Relaxed structures: Cr(110) on Al2O3(11−20) (corundum structure)

The metal film is strained to fit the substrate, and the learned potential PET-MAD placed it. DFT then relaxed the substrate's upper half and the film's two nearest planes, with the rest of the film rigid.

The substrate's slab alone (16 Al and 24 O atoms), relaxed in r2SCAN+rVV10:
40
Lattice="0.5206 5.094 0 -6.9858 0 0 0 0 27.6319" pbc="T T F"
O -1.228 5.091 5.5
O -4.003 1.808 5.753
O -5.955 3.285 5.753
Al -2.392 1.327 6.387
Al -0.582 3.762 6.388
Al -5.741 1.606 6.475
Al -4.218 3.486 6.476
O -0.517 1.777 7.043
O -2.457 3.316 7.046
O -5.24 0 7.277
O -4.98 2.546 7.971
O -2.744 0.761 8.097
O -0.229 4.333 8.097
Al -4.406 1.021 8.821
Al -0.939 1.064 8.76
Al -2.034 4.03 8.76
Al -5.553 4.073 8.82
O -6.23 0.78 9.521
O -3.728 4.314 9.521
O -1.486 2.547 9.713
O -1.747 0 10.282
O -3.99 1.76 10.479
O -5.969 3.334 10.479
Al -5.813 1.524 11.158
Al -2.293 1.482 11.224
Al -4.145 3.57 11.157
Al -0.68 3.611 11.224
O -0.491 1.785 11.88
O -2.482 3.308 11.88
O -5.24 0 12.009
O -4.979 2.546 12.713
O -2.716 0.769 12.938
O -0.257 4.324 12.94
Al -4.478 0.94 13.506
Al -5.481 4.152 13.507
Al -0.842 1.214 13.594
Al -2.131 3.877 13.594
O -6.217 0.734 14.229
O -3.741 4.358 14.23
O -1.486 2.545 14.48

The strained film alone (24 Cr atoms), relaxed in r2SCAN+rVV10:
24
Lattice="0.5206 5.094 0 -6.9858 0 0 0 0 27.6319" pbc="T T F"
Cr -4.598 0.76 16.602
Cr 0.146 1.609 16.603
Cr -2.096 2.458 16.602
Cr -4.338 3.307 16.602
Cr 0.406 4.156 16.602
Cr -1.836 5.005 16.603
Cr -1.106 0.76 18.721
Cr -3.348 1.609 18.721
Cr -5.589 2.458 18.721
Cr -0.845 3.307 18.721
Cr -3.087 4.156 18.721
Cr -5.329 5.005 18.721
Cr -4.599 0.76 20.843
Cr 0.145 1.609 20.843
Cr -2.097 2.458 20.843
Cr -4.338 3.307 20.843
Cr 0.406 4.156 20.843
Cr -1.836 5.005 20.843
Cr -1.106 0.76 22.925
Cr -3.348 1.609 22.925
Cr -5.589 2.458 22.925
Cr -0.845 3.307 22.925
Cr -3.087 4.156 22.925
Cr -5.329 5.005 22.925
